Relaxed structures from a DFT study of gaseous HiPr-fmd; name: N,N'-diisopropylformamidine

They can include metastable forms and fragments. An ion may have rearranged or come apart. Learned potentials proposed many of the starting structures.

The neutral form of the molecule with SMILES CC(C)N=CNC(C)C (7 C, 16 H and 2 N atoms, singlet), relaxed in ωB97X-D3(BJ):
25
pbc="F F F"
C 2.99 1.081 -0.386
C 2.248 -0.241 -0.186
C 2.701 -0.949 1.091
N 0.815 0.018 -0.108
C 0.077 -0.494 -1.004
N -1.273 -0.285 -1.083
C -2.012 0.403 -0.029
C -3.359 0.856 -0.584
C -2.163 -0.469 1.22
H 2.771 1.766 0.449
H 4.08 0.921 -0.432
H 2.671 1.571 -1.319
H 2.477 -0.902 -1.05
H 2.175 -1.908 1.214
H 3.785 -1.146 1.072
H 2.475 -0.323 1.969
H 0.471 -1.133 -1.818
H -1.793 -0.895 -1.691
H -1.41 1.286 0.236
H -3.969 -0.012 -0.892
H -3.227 1.513 -1.457
H -3.929 1.404 0.182
H -2.664 0.089 2.028
H -2.765 -1.366 0.998
H -1.174 -0.786 1.582

The cation of the molecule with SMILES CC(C)N=CNC(C)C (7 C, 16 H and 2 N atoms, charge +1, doublet), relaxed in ωB97X-D3(BJ):
25
pbc="F F F"
C -2.561 0.314 2.196
C -2.381 0.11 0.679
C -3.41 -0.882 0.121
N -1.064 -0.452 0.486
C -0.154 0.287 -0.132
N 1.049 -0.226 -0.281
C 2.205 0.414 -0.933
C 2.622 -0.44 -2.13
C 3.315 0.583 0.105
H -1.826 1.026 2.598
H -2.462 -0.644 2.727
H -3.569 0.718 2.374
H -2.476 1.085 0.166
H -3.326 -1.852 0.632
H -3.273 -1.035 -0.96
H -4.419 -0.478 0.288
H -0.333 1.297 -0.53
H 1.173 -1.165 0.102
H 1.85 1.398 -1.273
H 3.471 0.044 -2.635
H 2.949 -1.442 -1.808
H 1.804 -0.548 -2.857
H 3.658 -0.393 0.481
H 2.986 1.199 0.954
H 4.173 1.081 -0.37

The neutral form of the molecule with SMILES CC(C)N=C[NH] (4 C, 9 H and 2 N atoms, doublet), relaxed in ωB97X-D3(BJ):
15
pbc="F F F"
C -1.154 -1.27 0.034
C -0.466 0.098 0.058
C -0.859 0.949 -1.153
N 0.972 -0.114 0.019
C 1.679 0.329 1.054
N 2.987 0.19 1.128
H -2.248 -1.145 0.042
H -0.868 -1.824 -0.874
H -0.867 -1.872 0.91
H -0.764 0.632 0.982
H -0.568 0.442 -2.085
H -1.949 1.113 -1.165
H -0.362 1.93 -1.124
H 1.179 0.836 1.898
H 3.287 -0.295 0.276

The cation of the molecule with SMILES CC(C)N=C[NH] (4 C, 9 H and 2 N atoms, charge +1, singlet), relaxed in ωB97X-D3(BJ):
15
pbc="F F F"
C -0.426 1.179 0.745
C -0.251 -0.931 -0.463
C -1.679 -1.283 -0.353
N 0.31 0.129 0.006
C 1.748 0.309 -0.202
N 2.294 1.332 0.249
H -1.201 1.601 0.094
H 0.295 1.953 1.023
H -0.872 0.738 1.646
H 0.413 -1.628 -0.991
H -1.754 -2.265 0.146
H -2.076 -1.435 -1.372
H -2.289 -0.546 0.179
H 2.196 -0.525 -0.762
H 3.293 1.371 0.055

The anion of the molecule with SMILES CC(C)N=C[NH] (4 C, 9 H and 2 N atoms, charge -1, singlet), relaxed in ωB97X-D3(BJ):
15
pbc="F F F"
C -0.561 -1.191 0.515
C -0.211 0.266 0.16
C -1.485 1.116 0.113
N 0.469 0.365 -1.112
C 1.761 0.053 -1.115
N 2.62 -0.333 -0.182
H 0.347 -1.813 0.519
H -1.247 -1.6 -0.248
H -1.05 -1.275 1.505
H 0.417 0.665 0.993
H -1.231 2.167 -0.101
H -2.05 1.072 1.063
H -2.138 0.76 -0.703
H 2.216 0.146 -2.123
H 2.141 -0.397 0.717

The neutral form of the molecule with SMILES C[CH]N=CNC(C)C (6 C, 13 H and 2 N atoms, doublet), relaxed in ωB97X-D3(BJ):
21
pbc="F F F"
C 3.471 -0.451 1.058
C 2.648 0.362 0.112
N 1.317 0.279 0.115
C 0.605 0.977 -0.731
N -0.764 0.97 -0.707
C -1.528 0.019 0.097
C -2.962 0.525 0.227
C -1.462 -1.397 -0.481
H 4.127 0.184 1.681
H 2.814 -1.031 1.723
H 4.135 -1.157 0.525
H 3.16 1.029 -0.603
H 1.054 1.645 -1.484
H -1.227 1.349 -1.518
H -1.053 0.011 1.09
H -3.557 -0.157 0.853
H -3.45 0.578 -0.761
H -2.989 1.527 0.68
H -0.416 -1.724 -0.568
H -1.995 -2.108 0.17
H -1.929 -1.43 -1.48

The cation of the molecule with SMILES C[CH]N=CNC(C)C (6 C, 13 H and 2 N atoms, charge +1, singlet), relaxed in ωB97X-D3(BJ):
21
pbc="F F F"
C 1.696 0.691 2.921
C 1.646 0.789 1.439
N 1.487 -0.218 0.691
C 1.463 -0.493 -0.6
N 0.367 -0.664 -1.282
C -1.005 -0.449 -0.763
C -1.948 -1.4 -1.491
C -1.398 1.02 -0.909
H 2.654 1.104 3.275
H 0.904 1.326 3.353
H 1.582 -0.345 3.264
H 1.749 1.791 0.987
H 2.416 -0.713 -1.099
H 0.462 -0.992 -2.236
H -0.957 -0.719 0.305
H -2.966 -1.285 -1.094
H -1.984 -1.171 -2.569
H -1.646 -2.449 -1.357
H -1.417 1.319 -1.968
H -0.701 1.682 -0.373
H -2.404 1.176 -0.493

The anion of the molecule with SMILES C[CH]N=CNC(C)C (6 C, 13 H and 2 N atoms, charge -1, singlet), relaxed in ωB97X-D3(BJ):
21
pbc="F F F"
C 3.627 0.739 0.813
C 2.749 -0.282 0.137
N 1.453 -0.316 0.368
C 0.551 -1.124 -0.147
N -0.83 -1.043 0.291
C -1.546 0.17 -0.119
C -1.803 0.135 -1.623
C -2.854 0.286 0.664
H 4.117 1.456 0.115
H 3.005 1.337 1.501
H 4.452 0.3 1.419
H 3.216 -0.982 -0.586
H 0.8 -1.947 -0.838
H -0.861 -1.086 1.306
H -0.928 1.068 0.099
H -2.262 1.076 -1.977
H -2.472 -0.706 -1.877
H -0.848 -0.014 -2.15
H -3.415 1.194 0.381
H -3.493 -0.594 0.473
H -2.66 0.333 1.75

The neutral form of the molecule with SMILES C[C](C)N=CNC(C)C (7 C, 15 H and 2 N atoms, doublet), relaxed in ωB97X-D3(BJ):
24
pbc="F F F"
C 3.056 -0.404 -1.002
C 2.208 0.204 0.082
C 2.859 1.066 1.123
N 0.886 0.016 0.157
C 0.233 -0.709 -0.716
N -1.113 -0.943 -0.582
C -1.941 -0.221 0.379
C -3.255 -0.977 0.562
C -2.164 1.234 -0.04
H 2.98 -1.507 -1.009
H 2.745 -0.059 -2.007
H 4.116 -0.141 -0.873
H 2.107 1.426 1.838
H 3.638 0.514 1.679
H 3.361 1.942 0.669
H 0.697 -1.212 -1.576
H -1.583 -1.31 -1.394
H -1.382 -0.226 1.327
H -3.82 -1.018 -0.385
H -3.891 -0.471 1.304
H -3.075 -2.008 0.901
H -1.199 1.743 -0.172
H -2.742 1.777 0.725
H -2.723 1.283 -0.99

The cation of the molecule with SMILES C[C](C)N=CNC(C)C (7 C, 15 H and 2 N atoms, charge +1, singlet), relaxed in ωB97X-D3(BJ):
24
pbc="F F F"
C 2.289 0.659 -1.143
C 2.019 0.097 0.224
C 2.836 0.605 1.371
N 1.122 -0.778 0.438
C 0.294 -1.552 -0.225
N -0.995 -1.349 -0.293
C -1.696 -0.165 0.254
C -3.113 -0.579 0.634
C -1.655 0.987 -0.748
H 1.674 0.187 -1.921
H 2.099 1.744 -1.136
H 3.355 0.529 -1.385
H 2.525 0.15 2.319
H 3.899 0.382 1.184
H 2.748 1.701 1.432
H 0.679 -2.493 -0.641
H -1.556 -2.074 -0.721
H -1.134 0.112 1.161
H -3.683 -0.895 -0.255
H -3.641 0.275 1.08
H -3.11 -1.399 1.368
H -0.622 1.261 -1.007
H -2.143 1.872 -0.315
H -2.188 0.721 -1.674

The anion of the molecule with SMILES C[C](C)N=CNC(C)C (7 C, 15 H and 2 N atoms, charge -1, singlet), relaxed in ωB97X-D3(BJ):
24
pbc="F F F"
C -3.057 0.447 -0.665
C -2.297 -0.383 0.328
C -2.953 -1.592 0.945
N -1.022 -0.15 0.558
C -0.298 0.826 0.026
N 1.065 1.013 0.493
C 2.035 0.036 -0.015
C 3.322 0.114 0.807
C 2.307 0.296 -1.494
H -4.103 0.11 -0.78
H -3.078 1.525 -0.386
H -2.574 0.422 -1.672
H -3.874 -1.356 1.522
H -2.241 -2.069 1.638
H -3.255 -2.366 0.199
H -0.722 1.657 -0.556
H 1.071 0.943 1.507
H 1.623 -0.992 0.08
H 3.124 -0.102 1.871
H 3.754 1.128 0.742
H 4.074 -0.61 0.448
H 2.785 1.283 -1.626
H 2.964 -0.48 -1.927
H 1.352 0.3 -2.041

The neutral form of the molecule with SMILES C[CH]NC=NC(C)C (6 C, 13 H and 2 N atoms, doublet), relaxed in ωB97X-D3(BJ):
21
pbc="F F F"
C 2.48 1.866 2.358
C 1.65 1.226 1.299
N 1.138 -0.038 1.528
C 0.234 -0.682 0.715
N -0.258 -0.148 -0.327
C -1.212 -0.935 -1.099
C -0.663 -1.148 -2.51
C -2.557 -0.207 -1.125
H 3.25 1.175 2.748
H 3.002 2.748 1.96
H 1.882 2.205 3.229
H 1.201 1.767 0.468
H 1.486 -0.555 2.318
H -0.02 -1.699 1.063
H -1.366 -1.931 -0.63
H -0.488 -0.176 -2.997
H -1.37 -1.727 -3.126
H 0.296 -1.689 -2.478
H -2.435 0.792 -1.574
H -3.298 -0.769 -1.716
H -2.95 -0.075 -0.105

The cation of the molecule with SMILES C[CH]NC=NC(C)C (6 C, 13 H and 2 N atoms, charge +1, singlet), relaxed in ωB97X-D3(BJ):
21
pbc="F F F"
C 4.09 0.094 -0.364
C 2.812 -0.01 0.367
N 1.66 0.045 -0.193
C 0.376 -0.051 0.467
N -0.623 0.026 -0.271
C -1.972 -0.061 0.304
C -2.666 -1.274 -0.311
C -2.698 1.246 -0.006
H 4.667 0.938 0.048
H 4.686 -0.813 -0.167
H 3.954 0.225 -1.446
H 2.816 -0.144 1.458
H 1.577 0.168 -1.204
H 0.432 -0.183 1.559
H -1.903 -0.193 1.4
H -2.734 -1.166 -1.405
H -2.126 -2.206 -0.083
H -3.685 -1.36 0.094
H -2.766 1.401 -1.093
H -2.181 2.109 0.44
H -3.717 1.207 0.405

The anion of the molecule with SMILES C[CH]NC=NC(C)C (6 C, 13 H and 2 N atoms, charge -1, singlet), relaxed in ωB97X-D3(BJ):
21
pbc="F F F"
C -3.897 -0.101 0.377
C -2.878 0.647 -0.475
N -1.654 -0.161 -0.557
C -0.431 0.263 -0.226
N 0.654 -0.44 -0.312
C 1.878 0.208 0.113
C 2.488 -0.542 1.304
C 2.874 0.269 -1.052
H -3.613 -0.127 1.448
H -4.883 0.398 0.324
H -4.074 -1.177 0.086
H -3.284 0.729 -1.508
H -1.684 -1.137 -0.85
H -0.441 1.308 0.134
H 1.682 1.254 0.442
H 2.682 -1.591 1.023
H 1.784 -0.548 2.152
H 3.437 -0.085 1.636
H 2.448 0.844 -1.889
H 3.083 -0.75 -1.418
H 3.829 0.739 -0.752
